Relaxed structures from a DFT study of the reaction O-H* + O-Hf(NEtMe)3* → (O)2Hf(NEtMe)2* + HNEtMe (later ligand exchange; following O-H* + Hf(NEtMe)4 → O-Hf(NEtMe)3* + HNEtMe; the grafted Hf is bonded to two O and one OH of the surface) on hydroxylated monoclinic ZrO2(001), with 7.5 bridging OH per nm²

They can include metastable forms and reference structures, such as a clean host or a free molecule. Learned potentials proposed many of the starting structures, and made any amorphous part.

A slab (C9H39HfN3O72Zr32), relaxed in r2SCAN+rVV10 with the first 36 atoms held:
156
Lattice="10.2553 0 0 0 10.4642 0 0 0 27.5" pbc="T T F"
H 3.344 1.965 6.001
H 8.471 1.965 6.001
H 3.344 7.197 6
H 8.47 7.197 6.002
O 3.894 1.322 6.456
O 9.021 1.323 6.457
O 3.893 6.554 6.456
O 9.021 6.554 6.457
H 0.603 0.282 6.557
H 5.73 0.278 6.562
H 0.602 5.511 6.561
H 5.73 5.51 6.561
O 4.349 3.903 6.783
O 9.478 3.904 6.783
O 4.349 9.136 6.783
O 9.477 9.136 6.783
O 1.222 0.825 7.076
O 6.349 0.824 7.077
O 1.222 6.057 7.077
O 6.349 6.056 7.077
Zr 3.026 5.014 7.702
Zr 8.153 5.014 7.702
Zr 3.026 10.246 7.702
Zr 8.154 10.246 7.702
Zr 5.121 2.435 7.93
Zr 10.249 2.435 7.93
Zr 5.122 7.667 7.93
Zr 10.249 7.667 7.93
O 1.74 3.493 8.247
O 6.868 3.492 8.246
O 1.74 8.725 8.247
O 6.868 8.724 8.246
O 3.649 1.244 9.036
O 8.777 1.244 9.037
O 3.649 6.476 9.036
O 8.777 6.476 9.037
O 4.072 3.925 9.343
O 9.194 3.925 9.346
O 4.069 9.157 9.333
O 9.197 9.155 9.334
O 0.863 1.637 9.838
O 5.986 1.645 9.845
O 0.861 6.867 9.842
O 5.988 6.872 9.853
Zr 2.497 2.798 10.239
Zr 7.616 2.809 10.248
Zr 2.496 8.029 10.233
Zr 7.627 8.033 10.24
Zr 4.756 0.224 10.668
Zr 9.884 0.226 10.67
Zr 4.773 5.449 10.687
Zr 9.884 5.456 10.677
O 1.313 4.282 10.992
O 6.449 4.287 11.014
O 1.306 9.51 10.987
O 6.441 9.519 10.983
O 3.188 1.336 11.617
O 8.309 1.341 11.629
O 3.192 6.569 11.631
O 8.315 6.567 11.636
O 3.662 3.876 11.932
O 8.788 3.888 11.946
O 3.653 9.113 11.904
O 8.786 9.104 11.913
O 0.397 0.932 12.55
O 5.527 0.924 12.561
O 5.526 6.145 12.596
O 0.409 6.16 12.56
Zr 2.085 4.985 12.869
Zr 7.248 5.004 12.932
Zr 2.084 10.23 12.862
Zr 7.219 10.222 12.865
Zr 4.365 2.421 13.314
Zr 9.454 2.42 13.316
Zr 9.46 7.638 13.312
Zr 4.332 7.661 13.287
O 0.884 3.538 13.671
O 6.035 3.545 13.696
O 0.873 8.778 13.693
O 5.993 8.777 13.663
O 2.788 1.285 14.194
O 7.878 1.297 14.221
O 2.748 6.527 14.229
O 7.914 6.547 14.243
O 3.215 3.976 14.519
O 3.205 9.21 14.478
O 8.33 9.215 14.475
O 8.38 4.005 14.587
O 10.211 1.692 15.258
O 5.083 1.773 15.335
O 5.01 7.025 15.321
O 10.214 6.993 15.337
Zr 1.65 2.782 15.581
Zr 6.876 2.795 15.625
Zr 1.71 8.01 15.571
Zr 6.829 7.986 15.578
Zr 3.806 0.228 15.829
Zr 8.922 0.19 15.84
Zr 3.83 5.444 15.811
Zr 9.016 5.473 16.085
O 5.62 4.45 16.374
O 0.536 9.675 16.366
O 5.626 9.655 16.408
O 0.523 4.271 16.47
H 6.255 5.115 16.743
O 7.4 6.461 16.74
O 2.471 1.32 16.763
O 7.601 1.284 16.785
O 2.398 6.427 16.819
H 1.145 10.281 16.833
H 6.251 10.246 16.871
O 8.091 9.044 17.028
O 2.967 9.069 17.041
O 2.974 3.869 17.135
O 8.03 3.857 17.16
H 8.61 8.366 17.472
H 3.598 8.473 17.457
H 3.524 3.2 17.556
H 8.536 3.185 17.629
H 0.004 2.179 17.862
H 1.105 7.831 18.189
Hf 1.435 4.983 18.273
N 9.917 6.266 18.411
H 9.799 8.415 18.709
H 5.128 4.015 18.832
C 0.234 7.57 18.789
H 0.094 0.037 19.038
C 0.023 2.193 18.959
H 7.258 7.157 18.963
H 1.685 0.812 19.116
H 4.49 6.935 19.077
H 8.461 4.964 19.194
H 9.223 2.212 19.294
C 0.647 0.888 19.446
N 0.695 3.407 19.388
H 2.903 7.667 19.356
C 8.953 5.893 19.483
N 2.92 5.578 19.612
C 3.57 6.871 19.687
C 7.893 6.938 19.821
H 0.565 7.559 19.84
C 5.098 4.327 19.879
H 5.715 5.221 19.96
H 8.327 7.87 20.187
H 3.123 3.626 20.317
C 3.669 4.571 20.363
H 9.512 5.69 20.407
H 0.608 0.802 20.532
H 5.57 3.545 20.478
H 7.267 6.549 20.627
H 3.871 7.106 20.72
C 0.644 3.524 20.84
H 9.862 3.446 21.199
H 1.039 4.489 21.163
H 1.228 2.748 21.35
H 3.707 4.859 21.428

A slab (C9H39HfN3O72Zr32), relaxed in r2SCAN+rVV10 with the first 36 atoms held:
156
Lattice="10.2553 0 0 0 10.4642 0 0 0 27.5" pbc="T T F"
H 3.344 1.965 6.001
H 8.471 1.965 6.001
H 3.344 7.197 6
H 8.47 7.197 6.002
O 3.894 1.322 6.456
O 9.021 1.323 6.457
O 3.893 6.554 6.456
O 9.021 6.554 6.457
H 0.603 0.282 6.557
H 5.73 0.278 6.562
H 0.602 5.511 6.561
H 5.73 5.51 6.561
O 4.349 3.903 6.783
O 9.478 3.904 6.783
O 4.349 9.136 6.783
O 9.477 9.136 6.783
O 1.222 0.825 7.076
O 6.349 0.824 7.077
O 1.222 6.057 7.077
O 6.349 6.056 7.077
Zr 3.026 5.014 7.702
Zr 8.153 5.014 7.702
Zr 3.026 10.246 7.702
Zr 8.154 10.246 7.702
Zr 5.121 2.435 7.93
Zr 10.249 2.435 7.93
Zr 5.122 7.667 7.93
Zr 10.249 7.667 7.93
O 1.74 3.493 8.247
O 6.868 3.492 8.246
O 1.74 8.725 8.247
O 6.868 8.724 8.246
O 3.649 1.244 9.036
O 8.777 1.244 9.037
O 3.649 6.476 9.036
O 8.777 6.476 9.037
O 4.071 3.925 9.343
O 9.193 3.925 9.347
O 4.069 9.157 9.333
O 9.197 9.155 9.335
O 0.865 1.636 9.837
O 5.987 1.644 9.843
O 0.862 6.865 9.842
O 5.988 6.871 9.852
Zr 2.497 2.799 10.239
Zr 7.616 2.808 10.248
Zr 2.496 8.029 10.233
Zr 7.627 8.033 10.24
Zr 4.756 0.225 10.668
Zr 9.884 0.226 10.67
Zr 4.773 5.449 10.688
Zr 9.884 5.456 10.678
O 1.312 4.28 10.996
O 6.448 4.285 11.016
O 1.304 9.507 10.99
O 6.44 9.517 10.985
O 3.188 1.336 11.617
O 8.311 1.341 11.627
O 3.192 6.569 11.631
O 8.316 6.568 11.635
O 3.661 3.877 11.932
O 8.788 3.889 11.949
O 3.653 9.114 11.905
O 8.785 9.105 11.914
O 0.4 0.936 12.547
O 5.53 0.929 12.559
O 5.528 6.149 12.594
O 0.41 6.163 12.562
Zr 2.086 4.986 12.872
Zr 7.248 5.006 12.933
Zr 2.083 10.23 12.863
Zr 7.218 10.224 12.867
Zr 4.365 2.422 13.314
Zr 9.457 2.421 13.316
Zr 9.459 7.639 13.313
Zr 4.334 7.662 13.289
O 0.885 3.542 13.679
O 6.031 3.553 13.702
O 0.867 8.784 13.701
O 5.992 8.782 13.67
O 2.79 1.285 14.193
O 7.882 1.299 14.217
O 2.751 6.53 14.228
O 7.911 6.549 14.239
O 3.217 3.977 14.52
O 3.202 9.209 14.477
O 8.33 9.213 14.477
O 8.379 4.005 14.589
O 10.219 1.686 15.257
O 5.085 1.77 15.33
O 5.015 7.023 15.325
O 10.209 6.991 15.346
Zr 1.66 2.774 15.584
Zr 6.87 2.795 15.625
Zr 1.707 8.01 15.576
Zr 6.834 7.984 15.584
Zr 3.813 0.221 15.828
Zr 8.927 0.188 15.838
Zr 3.828 5.447 15.815
Zr 9.018 5.463 16.088
O 5.614 4.443 16.401
O 0.534 9.675 16.392
O 5.632 9.653 16.415
O 0.523 4.255 16.483
O 7.407 6.454 16.739
O 2.481 1.311 16.761
O 7.597 1.279 16.775
H 6.252 5.107 16.762
O 2.38 6.424 16.81
H 1.15 10.289 16.838
H 6.257 10.247 16.873
O 8.099 9.045 17.034
O 2.972 9.062 17.037
O 2.988 3.872 17.128
O 8.037 3.842 17.162
H 3.565 3.225 17.549
H 8.65 8.385 17.466
H 3.605 8.467 17.452
H 8.563 3.162 17.595
H 0.077 2.11 17.882
H 0.918 7.909 18.189
Hf 1.434 4.962 18.276
N 9.904 6.209 18.449
C 0.142 7.535 18.855
H 9.623 8.308 18.903
C 0.265 2.056 18.963
H 4.485 6.932 18.985
H 7.27 6.983 18.977
H 1.02 1.262 19.091
H 8.823 0.731 19.189
H 8.55 4.791 19.198
H 2.862 7.612 19.153
N 0.812 3.338 19.389
H 4.869 4.634 19.514
C 8.97 5.743 19.515
H 8.466 2.401 19.622
N 2.968 5.578 19.555
C 3.559 6.903 19.603
C 9.233 1.623 19.667
H 3.499 3.567 19.886
C 7.827 6.693 19.866
H 0.576 7.502 19.868
C 3.9 4.572 20.041
H 9.543 5.549 20.436
H 8.17 7.592 20.381
H 7.143 6.177 20.545
H 9.411 1.387 20.716
C 0.992 3.361 20.836
C 3.907 7.404 21.001
H 4.277 8.431 20.952
H 1.514 4.269 21.14
H 4.112 4.662 21.114
H 1.579 2.495 21.184
H 0.034 3.341 21.369
H 4.681 6.799 21.474
H 3.02 7.385 21.64

A slab (C9H39HfN3O72Zr32), relaxed in r2SCAN+rVV10 with the first 36 atoms held:
156
Lattice="10.2553 0 0 0 10.4642 0 0 0 27.5" pbc="T T F"
H 3.344 1.965 6.001
H 8.471 1.965 6.001
H 3.344 7.197 6
H 8.47 7.197 6.002
O 3.894 1.322 6.456
O 9.021 1.323 6.457
O 3.893 6.554 6.456
O 9.021 6.554 6.457
H 0.603 0.282 6.557
H 5.73 0.278 6.562
H 0.602 5.511 6.561
H 5.73 5.51 6.561
O 4.349 3.903 6.783
O 9.478 3.904 6.783
O 4.349 9.136 6.783
O 9.477 9.136 6.783
O 1.222 0.825 7.076
O 6.349 0.824 7.077
O 1.222 6.057 7.077
O 6.349 6.056 7.077
Zr 3.026 5.014 7.702
Zr 8.153 5.014 7.702
Zr 3.026 10.246 7.702
Zr 8.154 10.246 7.702
Zr 5.121 2.435 7.93
Zr 10.249 2.435 7.93
Zr 5.122 7.667 7.93
Zr 10.249 7.667 7.93
O 1.74 3.493 8.247
O 6.868 3.492 8.246
O 1.74 8.725 8.247
O 6.868 8.724 8.246
O 3.649 1.244 9.036
O 8.777 1.244 9.037
O 3.649 6.476 9.036
O 8.777 6.476 9.037
O 4.071 3.925 9.344
O 9.194 3.925 9.346
O 4.069 9.157 9.333
O 9.197 9.155 9.334
O 0.865 1.636 9.837
O 5.986 1.645 9.845
O 0.862 6.866 9.842
O 5.988 6.872 9.853
Zr 2.497 2.799 10.239
Zr 7.616 2.809 10.248
Zr 2.496 8.03 10.233
Zr 7.627 8.033 10.24
Zr 4.756 0.225 10.668
Zr 9.884 0.226 10.669
Zr 4.773 5.45 10.688
Zr 9.884 5.457 10.677
O 1.312 4.282 10.994
O 6.449 4.288 11.013
O 1.305 9.508 10.989
O 6.44 9.518 10.983
O 3.188 1.337 11.617
O 8.31 1.341 11.627
O 3.192 6.57 11.632
O 8.315 6.568 11.636
O 3.661 3.877 11.933
O 8.788 3.888 11.945
O 3.653 9.114 11.906
O 8.786 9.106 11.914
O 0.399 0.935 12.548
O 5.527 0.924 12.561
O 5.526 6.146 12.597
O 0.411 6.163 12.56
Zr 2.085 4.986 12.871
Zr 7.248 5.005 12.93
Zr 2.084 10.231 12.864
Zr 7.218 10.223 12.865
Zr 4.365 2.421 13.314
Zr 9.456 2.42 13.314
Zr 9.461 7.64 13.313
Zr 4.332 7.662 13.29
O 0.884 3.541 13.675
O 6.036 3.543 13.693
O 0.869 8.785 13.699
O 5.993 8.778 13.666
O 2.788 1.285 14.195
O 7.882 1.298 14.217
O 2.748 6.528 14.23
O 7.915 6.547 14.244
O 3.215 3.976 14.521
O 3.203 9.21 14.479
O 8.328 9.214 14.476
O 8.38 4.006 14.585
O 10.214 1.689 15.257
O 5.086 1.771 15.332
O 5.01 7.025 15.325
O 10.213 6.996 15.336
Zr 1.652 2.78 15.585
Zr 6.877 2.792 15.622
Zr 1.709 8.012 15.576
Zr 6.829 7.987 15.582
Zr 3.81 0.226 15.83
Zr 8.927 0.186 15.838
Zr 3.827 5.444 15.814
Zr 9.012 5.474 16.074
O 5.621 4.45 16.37
O 0.538 9.679 16.385
O 5.632 9.656 16.413
O 0.514 4.269 16.474
H 6.255 5.116 16.74
O 7.402 6.459 16.741
O 2.476 1.314 16.763
O 7.597 1.279 16.775
O 2.39 6.424 16.817
H 1.152 10.292 16.836
H 6.258 10.252 16.867
O 8.1 9.042 17.032
O 2.976 9.064 17.041
O 2.965 3.867 17.132
O 8.037 3.856 17.161
H 8.626 8.365 17.471
H 3.607 8.468 17.456
H 3.518 3.205 17.56
H 8.579 3.199 17.609
H 0.094 2.077 17.876
H 1.137 7.834 18.221
Hf 1.414 4.984 18.274
N 9.925 6.293 18.427
H 9.84 8.449 18.727
H 5.166 4.017 18.777
C 0.257 7.589 18.814
C 0.232 2.066 18.966
H 4.506 6.903 19.025
H 7.275 7.205 18.967
H 8.858 0.654 19.16
H 1.02 1.318 19.154
H 8.45 5 19.186
N 0.688 3.39 19.372
H 2.933 7.645 19.355
H 8.385 2.312 19.517
C 8.95 5.92 19.49
C 9.194 1.584 19.625
N 2.938 5.553 19.588
C 3.601 6.839 19.659
C 5.129 4.308 19.829
C 7.9 6.974 19.829
H 5.744 5.202 19.933
H 0.581 7.569 19.867
H 3.158 3.587 20.249
H 8.341 7.899 20.204
C 3.697 4.535 20.315
H 5.6 3.515 20.415
H 9.501 5.697 20.416
H 7.261 6.587 20.626
H 9.335 1.392 20.688
H 3.933 7.061 20.685
C 0.711 3.503 20.826
H 1.179 4.442 21.129
H 1.278 2.681 21.291
H 9.957 3.489 21.254
H 3.734 4.797 21.387

A slab (C9H39HfN3O72Zr32), relaxed in r2SCAN+rVV10 with the first 36 atoms held:
156
Lattice="10.2553 0 0 0 10.4642 0 0 0 27.5" pbc="T T F"
H 3.344 1.965 6.001
H 8.471 1.965 6.001
H 3.344 7.197 6
H 8.47 7.197 6.002
O 3.894 1.322 6.456
O 9.021 1.323 6.457
O 3.894 6.554 6.456
O 9.021 6.554 6.456
H 0.603 0.282 6.557
H 5.73 0.278 6.562
H 0.602 5.511 6.561
H 5.73 5.51 6.561
O 4.349 3.903 6.783
O 9.478 3.904 6.783
O 4.349 9.136 6.783
O 9.477 9.136 6.783
O 1.222 0.825 7.076
O 6.349 0.824 7.078
O 1.222 6.057 7.077
O 6.349 6.056 7.077
Zr 3.026 5.014 7.702
Zr 8.153 5.014 7.702
Zr 3.026 10.246 7.702
Zr 8.154 10.246 7.702
Zr 5.121 2.435 7.93
Zr 10.249 2.435 7.93
Zr 5.122 7.667 7.93
Zr 10.249 7.667 7.93
O 1.74 3.493 8.247
O 6.868 3.492 8.246
O 1.74 8.725 8.247
O 6.868 8.724 8.246
O 3.649 1.244 9.036
O 8.777 1.244 9.037
O 3.649 6.476 9.036
O 8.777 6.476 9.036
O 4.07 3.926 9.337
O 9.192 3.919 9.337
O 4.072 9.155 9.338
O 9.197 9.159 9.34
O 5.997 1.628 9.833
O 0.859 6.875 9.846
O 5.993 6.862 9.835
O 0.854 1.649 9.853
Zr 2.501 2.796 10.236
Zr 7.624 2.795 10.242
Zr 2.491 8.043 10.24
Zr 7.623 8.034 10.239
Zr 4.77 0.223 10.678
Zr 9.891 0.223 10.683
Zr 9.887 5.446 10.666
Zr 4.751 5.464 10.674
O 1.313 4.269 10.988
O 6.421 4.267 10.998
O 6.435 9.503 11.014
O 1.333 9.552 10.969
O 3.19 1.334 11.637
O 3.183 6.571 11.627
O 8.323 6.569 11.612
O 8.304 1.331 11.656
O 3.654 3.876 11.921
O 8.769 3.86 11.923
O 3.668 9.118 11.92
O 8.788 9.117 11.914
O 5.548 0.955 12.548
O 0.403 6.121 12.538
O 5.549 6.208 12.549
O 0.382 0.904 12.6
Zr 2.083 4.978 12.865
Zr 7.212 4.981 12.855
Zr 2.108 10.245 12.888
Zr 7.235 10.232 12.9
Zr 4.33 2.408 13.32
Zr 4.337 7.677 13.299
Zr 9.515 7.657 13.272
Zr 9.427 2.385 13.354
O 0.986 8.687 13.563
O 0.815 3.556 13.698
O 5.934 3.625 13.725
O 5.995 8.837 13.715
O 2.724 1.342 14.239
O 2.797 6.527 14.203
O 7.934 6.492 14.18
O 7.811 1.27 14.298
O 3.16 3.986 14.499
O 8.302 3.963 14.5
O 8.468 9.156 14.514
O 3.253 9.266 14.525
O 0.023 6.949 15.23
O 5.079 1.716 15.288
O 5.066 7.005 15.336
O 10.082 1.783 15.365
Zr 6.885 7.92 15.491
Zr 1.755 7.989 15.535
Zr 1.614 2.804 15.595
Zr 6.81 2.839 15.605
Zr 8.981 5.465 15.823
Zr 3.787 5.434 15.855
Zr 8.843 0.153 15.99
Zr 3.723 0.317 15.968
O 0.501 9.655 16.138
O 5.587 4.414 16.479
O 0.501 4.451 16.469
O 7.005 9.527 16.633
H 1.052 10.247 16.686
O 2.27 1.296 16.772
O 2.446 6.51 16.773
O 7.803 6.697 16.77
O 7.561 1.536 16.944
H 1.141 5.044 16.912
O 2.923 9.082 17.039
O 2.938 3.847 17.059
O 8.031 4.034 17.076
H 6.191 4.837 17.111
H 3.521 3.214 17.487
H 8.492 3.355 17.574
H 3.273 8.514 17.729
O 4.841 0.468 17.792
H 5.249 8.091 18.108
H 8.871 8.18 18.111
N 9.057 10.278 18.298
Hf 6.855 0.198 18.485
H 4.219 0.374 18.524
H 0.769 0.57 18.498
H 9.757 1.779 18.494
H 0.258 8.74 18.506
C 9.442 8.911 18.684
C 10.01 0.779 18.869
H 5.173 5.828 19.038
H 6.863 6.384 18.977
C 5.399 7.971 19.19
C 5.891 6.547 19.448
H 4.079 2.546 19.46
H 8.388 2.882 19.6
N 6.269 9.04 19.642
H 6.888 3.799 19.668
H 4.398 8.073 19.661
H 9.244 8.718 19.744
N 6.689 1.686 19.917
C 7.412 2.929 20.085
C 10.067 0.806 20.394
C 4.448 2.675 20.481
H 5.972 6.335 20.515
H 4.826 3.695 20.572
H 5.085 0.637 20.749
H 0.444 1.631 20.727
H 9.072 0.937 20.823
C 5.527 1.64 20.799
H 0.239 10.346 20.787
C 6.605 8.924 21.049
H 3.601 2.572 21.163
H 7.597 3.137 21.15
H 7.258 8.067 21.262
H 7.128 9.823 21.384
H 5.705 8.81 21.677
H 5.85 1.775 21.845

A slab (C9H39HfN3O72Zr32), relaxed in r2SCAN+rVV10 with the first 36 atoms held:
156
Lattice="10.2553 0 0 0 10.4642 0 0 0 30" pbc="T T F"
H 3.344 1.965 6.001
H 8.471 1.965 6.001
H 3.344 7.197 6
H 8.47 7.197 6.002
O 3.894 1.322 6.456
O 9.021 1.323 6.457
O 3.893 6.554 6.456
O 9.021 6.554 6.457
H 0.603 0.282 6.557
H 5.73 0.278 6.562
H 0.602 5.511 6.561
H 5.73 5.51 6.561
O 4.349 3.903 6.783
O 9.478 3.904 6.783
O 4.349 9.136 6.783
O 9.477 9.136 6.783
O 1.222 0.825 7.076
O 6.349 0.824 7.077
O 1.222 6.057 7.077
O 6.349 6.056 7.077
Zr 3.026 5.014 7.702
Zr 8.153 5.014 7.702
Zr 3.026 10.246 7.702
Zr 8.154 10.246 7.702
Zr 5.121 2.435 7.93
Zr 10.249 2.435 7.93
Zr 5.122 7.667 7.93
Zr 10.249 7.667 7.93
O 1.74 3.493 8.247
O 6.868 3.492 8.246
O 1.74 8.725 8.247
O 6.868 8.724 8.246
O 3.649 1.244 9.036
O 8.777 1.244 9.037
O 3.649 6.476 9.036
O 8.777 6.476 9.037
O 4.072 3.925 9.343
O 9.194 3.924 9.346
O 4.069 9.157 9.333
O 9.198 9.155 9.334
O 0.864 1.637 9.838
O 5.986 1.645 9.845
O 0.861 6.867 9.842
O 5.988 6.873 9.853
Zr 2.498 2.798 10.239
Zr 7.616 2.808 10.248
Zr 2.496 8.029 10.233
Zr 7.628 8.033 10.239
Zr 4.756 0.224 10.668
Zr 9.884 0.226 10.67
Zr 4.774 5.449 10.687
Zr 9.884 5.455 10.677
O 1.313 4.282 10.993
O 6.449 4.287 11.014
O 1.306 9.51 10.988
O 6.441 9.518 10.984
O 3.188 1.335 11.617
O 8.309 1.341 11.629
O 3.192 6.568 11.631
O 8.316 6.567 11.635
O 3.662 3.876 11.932
O 8.788 3.888 11.947
O 3.653 9.113 11.905
O 8.786 9.104 11.912
O 0.397 0.932 12.55
O 5.528 0.924 12.561
O 5.526 6.144 12.596
O 0.41 6.16 12.56
Zr 2.086 4.985 12.869
Zr 7.249 5.005 12.933
Zr 2.084 10.23 12.862
Zr 7.219 10.222 12.865
Zr 4.366 2.42 13.315
Zr 9.455 2.42 13.315
Zr 9.46 7.638 13.311
Zr 4.333 7.661 13.288
O 0.885 3.538 13.673
O 6.036 3.545 13.696
O 0.874 8.777 13.693
O 5.994 8.777 13.664
O 2.788 1.285 14.195
O 7.88 1.297 14.222
O 2.749 6.527 14.23
O 7.913 6.548 14.24
O 3.216 3.976 14.52
O 3.205 9.21 14.478
O 8.331 9.214 14.475
O 8.381 4.005 14.587
O 10.212 1.692 15.26
O 5.083 1.773 15.335
O 5.012 7.024 15.321
O 10.215 6.991 15.338
Zr 1.652 2.781 15.581
Zr 6.876 2.794 15.625
Zr 1.71 8.01 15.572
Zr 6.831 7.985 15.578
Zr 3.807 0.227 15.829
Zr 8.923 0.189 15.84
Zr 3.831 5.444 15.811
Zr 9.019 5.47 16.086
O 5.62 4.45 16.374
O 0.537 9.675 16.367
O 5.628 9.655 16.408
O 0.524 4.271 16.473
H 6.256 5.114 16.744
O 7.404 6.46 16.739
O 2.472 1.318 16.763
O 7.601 1.283 16.785
O 2.399 6.427 16.82
H 1.146 10.282 16.831
H 6.253 10.246 16.87
O 8.094 9.043 17.028
O 2.969 9.068 17.041
O 2.976 3.868 17.134
O 8.031 3.856 17.162
H 8.615 8.366 17.471
H 3.598 8.471 17.459
H 3.527 3.2 17.554
H 8.535 3.182 17.629
H 0.005 2.183 17.867
H 1.104 7.84 18.194
Hf 1.439 4.984 18.275
N 9.925 6.268 18.42
H 9.797 8.416 18.718
H 5.131 3.998 18.829
C 0.236 7.574 18.796
H 0.093 0.04 19.04
C 0.026 2.197 18.964
H 7.264 7.15 18.963
H 1.685 0.812 19.117
H 4.496 6.934 19.067
H 8.473 4.961 19.202
H 9.227 2.218 19.301
C 0.648 0.889 19.449
N 0.701 3.409 19.393
H 2.911 7.666 19.357
C 8.96 5.892 19.49
N 2.929 5.576 19.611
C 3.58 6.869 19.682
C 7.895 6.933 19.824
H 0.57 7.566 19.846
C 5.106 4.322 19.872
H 5.723 5.217 19.941
H 8.323 7.867 20.192
H 3.131 3.626 20.322
C 3.679 4.571 20.362
H 9.518 5.693 20.417
H 0.61 0.802 20.535
H 5.582 3.546 20.477
H 7.266 6.542 20.626
H 3.886 7.103 20.713
C 0.654 3.526 20.845
H 9.873 3.449 21.207
H 1.052 4.49 21.168
H 1.237 2.748 21.354
H 3.722 4.862 21.425

A slab (C6H30HfN2O72Zr32), relaxed in r2SCAN+rVV10 with the first 36 atoms held:
143
Lattice="10.2553 0 0 0 10.4642 0 0 0 30" pbc="T T F"
H 3.344 1.965 6.001
H 8.471 1.965 6.001
H 3.344 7.197 6
H 8.47 7.197 6.002
O 3.894 1.322 6.456
O 9.021 1.323 6.457
O 3.893 6.554 6.456
O 9.021 6.554 6.457
H 0.603 0.282 6.557
H 5.73 0.278 6.562
H 0.602 5.511 6.561
H 5.73 5.51 6.561
O 4.349 3.903 6.783
O 9.478 3.904 6.783
O 4.349 9.136 6.783
O 9.477 9.136 6.783
O 1.222 0.825 7.076
O 6.349 0.824 7.077
O 1.222 6.057 7.077
O 6.349 6.056 7.077
Zr 3.026 5.014 7.702
Zr 8.153 5.014 7.702
Zr 3.026 10.246 7.702
Zr 8.154 10.246 7.702
Zr 5.121 2.435 7.93
Zr 10.249 2.435 7.93
Zr 5.122 7.667 7.93
Zr 10.249 7.667 7.93
O 1.74 3.493 8.247
O 6.868 3.492 8.246
O 1.74 8.725 8.247
O 6.868 8.724 8.246
O 3.649 1.244 9.036
O 8.777 1.244 9.037
O 3.649 6.476 9.036
O 8.777 6.476 9.037
O 4.073 3.928 9.334
O 9.195 3.925 9.345
O 4.066 9.154 9.334
O 9.199 9.156 9.333
O 0.868 1.629 9.829
O 0.864 6.86 9.84
O 5.981 1.653 9.852
O 5.982 6.882 9.861
Zr 2.498 2.8 10.23
Zr 2.494 8.027 10.237
Zr 7.631 8.031 10.239
Zr 7.618 2.809 10.251
Zr 4.76 0.216 10.665
Zr 9.884 0.23 10.669
Zr 4.774 5.447 10.687
Zr 9.878 5.457 10.681
O 1.296 4.27 11.003
O 6.461 4.307 10.995
O 1.297 9.499 11.001
O 6.454 9.524 10.97
O 3.187 1.331 11.612
O 8.312 1.337 11.626
O 3.187 6.569 11.642
O 8.308 6.566 11.645
O 3.655 3.87 11.891
O 8.794 3.89 11.947
O 3.648 9.109 11.91
O 8.794 9.095 11.916
O 0.412 0.956 12.535
O 5.52 0.894 12.558
O 5.507 6.122 12.62
O 0.412 6.184 12.558
Zr 2.086 4.994 12.856
Zr 7.249 5 12.931
Zr 2.083 10.239 12.858
Zr 7.225 10.222 12.857
Zr 4.361 2.415 13.277
Zr 9.475 2.431 13.334
Zr 9.449 7.636 13.327
Zr 4.328 7.657 13.31
O 6.058 3.497 13.627
O 5.996 8.764 13.644
O 0.872 3.594 13.723
O 0.845 8.806 13.734
O 2.781 1.3 14.188
O 7.885 1.297 14.208
O 2.717 6.521 14.271
O 7.915 6.547 14.262
O 3.259 3.973 14.431
O 3.192 9.229 14.477
O 8.323 9.215 14.472
O 8.366 4.001 14.58
O 10.227 1.685 15.248
O 5.064 1.787 15.311
O 4.978 7.076 15.338
O 10.245 6.95 15.406
Zr 1.703 2.799 15.602
Zr 6.856 2.777 15.585
Zr 6.802 8.011 15.579
Zr 1.699 8.07 15.574
Zr 8.933 0.203 15.825
Zr 3.793 0.254 15.831
Zr 3.844 5.379 15.78
Zr 8.945 5.459 16.111
O 5.666 4.515 16.228
O 0.528 9.685 16.426
O 5.619 9.691 16.395
O 0.378 4.128 16.586
H 6.281 5.216 16.587
O 2.397 1.276 16.751
O 7.612 1.292 16.769
O 7.349 6.482 16.756
H 1.154 10.345 16.8
H 6.256 10.283 16.842
O 2.462 6.559 16.939
O 2.897 3.982 16.964
O 2.978 9.101 17.043
O 8.071 9.074 17.005
O 7.936 3.832 17.147
H 3.625 8.476 17.381
H 8.498 3.14 17.509
H 8.536 8.476 17.592
Hf 1.528 5.124 17.948
H 0.147 8.012 18.047
N 9.777 5.995 18.328
C 9.959 7.364 18.807
H 7.061 5.313 18.926
H 2.252 2.23 19.046
H 9.014 7.821 19.134
H 9.239 4.152 19.198
H 0.566 2.623 19.435
C 9.166 5.217 19.436
H 0.356 7.405 19.695
C 7.712 5.533 19.768
C 1.56 2.444 19.864
N 2.11 4.828 19.878
H 2.77 6.831 19.935
H 7.574 6.578 20.052
H 9.778 5.369 20.339
H 1.477 1.546 20.478
H 7.405 4.921 20.62
C 2.692 5.951 20.587
C 2.026 3.634 20.687
H 3.705 5.726 20.949
H 3.011 3.407 21.125
H 1.343 3.794 21.54
H 2.087 6.249 21.458
